Relaxed surfaces of NbW4 (R-3m)

Miller indices refer to the conventional cell with roughly a = 4.5 Å, c = 13.8 Å. A slab's termination, or an adsorbate's site, needn't be the most stable one. Unless it was free, the lattice is the bulk crystal's, which may come from another functional.

A (11-20) slab (4 Nb and 16 W atoms), relaxed in RPBE:
20
Lattice="5.3369 0 0 1.4552 6.8615 0 0 0 21.6072" pbc="T T F"
Nb 0 0 7.34
W 2.46 1.381 7.498
W 4.856 2.771 7.482
W 1.936 4.091 7.482
W 4.332 5.48 7.498
W 3.878 0.676 9.655
W 0.954 2.042 9.654
Nb 3.396 3.431 9.681
W 5.838 4.82 9.654
W 2.914 6.185 9.655
Nb 0 0 11.926
W 2.442 1.389 11.954
W 4.855 2.754 11.952
W 1.937 4.107 11.952
W 4.35 5.472 11.954
W 3.877 0.66 14.125
W 0.936 2.049 14.109
W 5.856 4.812 14.109
W 2.915 6.201 14.125
Nb 3.396 3.431 14.267

A (11-20) slab with O added as an adsorbate (4 Nb, 1 O and 16 W atoms), relaxed in RPBE with the first 10 atoms held:
21
Lattice="5.3369 0 0 1.4552 6.8615 0 0 0 21.6072" pbc="T T F"
Nb 0 0 6.09
W 2.46 1.381 6.248
W 4.856 2.771 6.232
W 1.936 4.091 6.232
W 4.332 5.48 6.248
W 3.878 0.676 8.405
W 0.954 2.042 8.404
Nb 3.396 3.431 8.431
W 5.838 4.82 8.404
W 2.914 6.185 8.405
W 2.448 1.389 10.702
W 4.856 2.755 10.698
W 1.934 4.107 10.712
W 4.34 5.47 10.697
Nb 6.786 6.852 10.677
W 0.899 1.972 12.838
W 3.873 0.668 12.856
W 5.862 4.79 12.916
W 2.959 6.233 12.897
Nb 3.402 3.456 13.057
O 2.161 4.774 14.146

A (11-20) slab with O added as an adsorbate (4 Nb, 1 O and 16 W atoms), relaxed in RPBE with the first 10 atoms held:
21
Lattice="5.3369 0 0 1.4552 6.8615 0 0 0 21.6072" pbc="T T F"
Nb 0 0 6.09
W 2.46 1.381 6.248
W 4.856 2.771 6.232
W 1.936 4.091 6.232
W 4.332 5.48 6.248
W 3.878 0.676 8.405
W 0.954 2.042 8.404
Nb 3.396 3.431 8.431
W 5.838 4.82 8.404
W 2.914 6.185 8.405
W 2.44 1.386 10.705
W 4.843 2.75 10.693
W 1.93 4.102 10.699
W 4.355 5.478 10.712
Nb 1.464 6.859 10.672
W 5.847 4.828 12.846
W 3.876 0.693 12.934
W 0.924 2.039 12.906
W 2.862 6.106 12.872
Nb 3.401 3.444 13.032
O 2.577 1.751 14.119

A (11-20) slab with CO added as an adsorbate (1 C, 4 Nb, 1 O and 16 W atoms), relaxed in RPBE with the first 10 atoms held:
22
Lattice="5.3369 0 0 1.4552 6.8615 0 0 0 21.6072" pbc="T T F"
Nb 0 0 6.09
W 2.46 1.381 6.248
W 4.856 2.771 6.232
W 1.936 4.091 6.232
W 4.332 5.48 6.248
W 3.878 0.676 8.405
W 0.954 2.042 8.404
Nb 3.396 3.431 8.431
W 5.838 4.82 8.404
W 2.914 6.185 8.405
W 2.426 1.398 10.697
W 4.845 2.744 10.715
W 1.935 4.11 10.695
W 4.353 5.482 10.715
Nb 1.456 6.849 10.664
W 0.956 2.052 12.841
W 5.868 4.807 12.859
W 2.898 6.196 12.87
W 3.863 0.659 12.969
Nb 3.394 3.457 13.029
C 4.164 1.591 14.737
O 4.264 2.114 15.797

A (11-20) slab with CO added as an adsorbate (1 C, 4 Nb, 1 O and 16 W atoms), relaxed in RPBE with the first 10 atoms held:
22
Lattice="5.3369 0 0 1.4552 6.8615 0 0 0 21.6072" pbc="T T F"
Nb 0 0 6.09
W 2.46 1.381 6.248
W 4.856 2.771 6.232
W 1.936 4.091 6.232
W 4.332 5.48 6.248
W 3.878 0.676 8.405
W 0.954 2.042 8.404
Nb 3.396 3.431 8.431
W 5.838 4.82 8.404
W 2.914 6.185 8.405
W 2.459 1.397 10.71
W 4.882 2.758 10.696
W 1.946 4.104 10.69
W 4.317 5.478 10.677
Nb 6.781 6.86 10.686
W 3.881 0.667 12.877
W 0.936 2.032 12.856
W 5.878 4.803 12.935
W 2.938 6.228 12.864
Nb 3.418 3.417 13.106
C 1.672 4.167 14.442
O 2.556 3.719 15.206

A (01-15) slab (4 Nb and 16 W atoms), relaxed in RPBE:
20
Lattice="4.5514 0 0 2.2757 8.0458 0 0 0 21.6351" pbc="T T F"
Nb 4.551 3.211 7.35
W 2.276 1.568 7.503
W 2.276 4.87 7.502
W 4.551 6.417 7.494
W 2.276 8.041 7.518
W 2.276 3.205 9.638
Nb 2.276 0.003 9.697
W 4.551 1.62 9.694
W 4.551 4.826 9.665
W 2.276 6.427 9.674
W 4.551 3.206 11.941
Nb 2.276 4.824 11.938
W 0 0 11.97
W 2.276 1.621 11.997
W 4.551 6.445 11.961
W 2.276 3.258 14.132
W 4.551 4.831 14.117
W 2.276 6.455 14.141
W 4.551 8.003 14.133
Nb 4.551 1.616 14.285

A (01-15) slab with O added as an adsorbate (8 Nb, 1 O and 32 W atoms), relaxed in RPBE with the first 20 atoms held:
41
Lattice="2.2757 8.0458 0 -9.1029 0 0 0 0 21.6351" pbc="T T F"
Nb -4.551 3.211 6.1
Nb 0 3.211 6.1
W -4.551 6.417 6.244
W 0 6.417 6.244
W -6.827 1.568 6.253
W -2.276 1.568 6.253
W -6.827 4.87 6.252
W -2.276 4.87 6.252
W -6.827 8.041 6.268
W -2.276 8.041 6.268
Nb -6.827 0.003 8.447
Nb -2.276 0.003 8.447
W -4.551 1.62 8.444
W 0 1.62 8.444
W -6.827 3.205 8.388
W -2.276 3.205 8.388
W -4.551 4.826 8.415
W 0 4.826 8.415
W -6.827 6.427 8.424
W -2.276 6.427 8.424
W -4.543 0 10.734
W -0.012 0.001 10.731
W -2.277 1.618 10.743
W -4.544 3.201 10.702
W -0.009 3.201 10.705
Nb -6.826 4.817 10.692
Nb -2.279 4.837 10.665
W -4.555 6.446 10.713
W 0.002 6.427 10.687
W -6.829 1.619 10.758
W -6.821 3.239 12.886
W -2.28 3.267 12.931
W -4.548 4.818 12.862
W -0.009 4.831 12.855
W -2.269 6.444 12.874
W -6.833 6.46 12.886
W -4.563 8.014 12.888
W 0.003 7.982 12.941
Nb -4.556 1.601 13.061
Nb 0.003 1.624 13.062
O -2.292 1.603 14.118

A (01-15) slab with O added as an adsorbate (8 Nb, 1 O and 32 W atoms), relaxed in RPBE with the first 20 atoms held:
41
Lattice="2.2757 8.0458 0 -9.1029 0 0 0 0 21.6351" pbc="T T F"
Nb -4.551 3.211 6.1
Nb 0 3.211 6.1
W -4.551 6.417 6.244
W 0 6.417 6.244
W -6.827 1.568 6.253
W -2.276 1.568 6.253
W -6.827 4.87 6.252
W -2.276 4.87 6.252
W -6.827 8.041 6.268
W -2.276 8.041 6.268
Nb -6.827 0.003 8.447
Nb -2.276 0.003 8.447
W -4.551 1.62 8.444
W 0 1.62 8.444
W -6.827 3.205 8.388
W -2.276 3.205 8.388
W -4.551 4.826 8.415
W 0 4.826 8.415
W -6.827 6.427 8.424
W -2.276 6.427 8.424
W -9.097 0.003 10.712
W -6.828 1.615 10.749
W -4.552 3.201 10.679
W 0.002 3.21 10.708
Nb -6.829 4.828 10.693
Nb -2.272 4.825 10.697
W -4.553 6.445 10.707
W 0.013 6.449 10.703
W -2.275 8.04 10.718
W -2.281 1.618 10.756
W -6.736 3.254 12.856
W -2.347 3.252 12.906
W -4.539 4.834 12.866
W 0.012 4.824 12.928
W -6.826 6.458 12.89
W -2.286 6.457 12.866
W -4.556 8.006 12.888
W 0.009 7.979 12.862
Nb -4.549 1.602 13.046
Nb 0.005 1.638 13.074
O -0.703 3.309 14.146

A (01-15) slab with CO added as an adsorbate (1 C, 8 Nb, 1 O and 32 W atoms), relaxed in RPBE with the first 20 atoms held:
42
Lattice="2.2757 8.0458 0 -9.1029 0 0 0 0 21.6351" pbc="T T F"
Nb -4.551 3.211 6.1
Nb 0 3.211 6.1
W -4.551 6.417 6.244
W 0 6.417 6.244
W -6.827 1.568 6.253
W -2.276 1.568 6.253
W -6.827 4.87 6.252
W -2.276 4.87 6.252
W -6.827 8.041 6.268
W -2.276 8.041 6.268
Nb -6.827 0.003 8.447
Nb -2.276 0.003 8.447
W -4.551 1.62 8.444
W 0 1.62 8.444
W -6.827 3.205 8.388
W -2.276 3.205 8.388
W -4.551 4.826 8.415
W 0 4.826 8.415
W -6.827 6.427 8.424
W -2.276 6.427 8.424
W -2.277 1.621 10.736
W -4.54 3.199 10.697
W -0.004 3.196 10.709
Nb -6.815 4.819 10.684
Nb -2.291 4.831 10.67
W 0.004 6.407 10.664
W -4.555 6.453 10.704
W -2.269 8.041 10.738
W 2.263 8.04 10.734
W -6.833 1.622 10.765
W 0.026 4.873 12.821
W -6.795 3.278 12.892
W -2.307 3.261 12.938
W -4.54 4.822 12.869
W -2.306 6.448 12.876
W -6.809 6.471 12.886
W -4.565 8.025 12.895
W 0.009 7.987 12.926
Nb -4.551 1.611 13.081
Nb 0.012 1.655 13.139
C -2.113 1.452 14.228
O -1.399 2.38 14.844

A (01-15) slab with CO added as an adsorbate (1 C, 8 Nb, 1 O and 32 W atoms), relaxed in RPBE with the first 20 atoms held:
42
Lattice="2.2757 8.0458 0 -9.1029 0 0 0 0 21.6351" pbc="T T F"
Nb -4.551 3.211 6.1
Nb 0 3.211 6.1
W -4.551 6.417 6.244
W 0 6.417 6.244
W -6.827 1.568 6.253
W -2.276 1.568 6.253
W -6.827 4.87 6.252
W -2.276 4.87 6.252
W -6.827 8.041 6.268
W -2.276 8.041 6.268
Nb -6.827 0.003 8.447
Nb -2.276 0.003 8.447
W -4.551 1.62 8.444
W 0 1.62 8.444
W -6.827 3.205 8.388
W -2.276 3.205 8.388
W -4.551 4.826 8.415
W 0 4.826 8.415
W -6.827 6.427 8.424
W -2.276 6.427 8.424
W -9.098 0.003 10.715
W -6.824 1.627 10.749
W -4.547 3.196 10.689
W -0.003 3.204 10.699
Nb -6.822 4.825 10.694
Nb -2.288 4.821 10.71
W 0.001 6.441 10.71
W -4.555 6.472 10.674
W -2.273 8.034 10.714
W -2.265 1.62 10.762
W -2.202 3.203 12.947
W -6.85 3.254 12.887
W -4.563 4.844 12.933
W -0.002 4.799 12.868
W -6.829 6.44 12.896
W -2.265 6.461 12.877
W -4.548 7.977 12.865
W 0.032 7.985 12.871
Nb -4.548 1.602 13.055
Nb 0.055 1.586 13.06
C -4.023 3.58 14.346
O -3.464 2.607 14.954
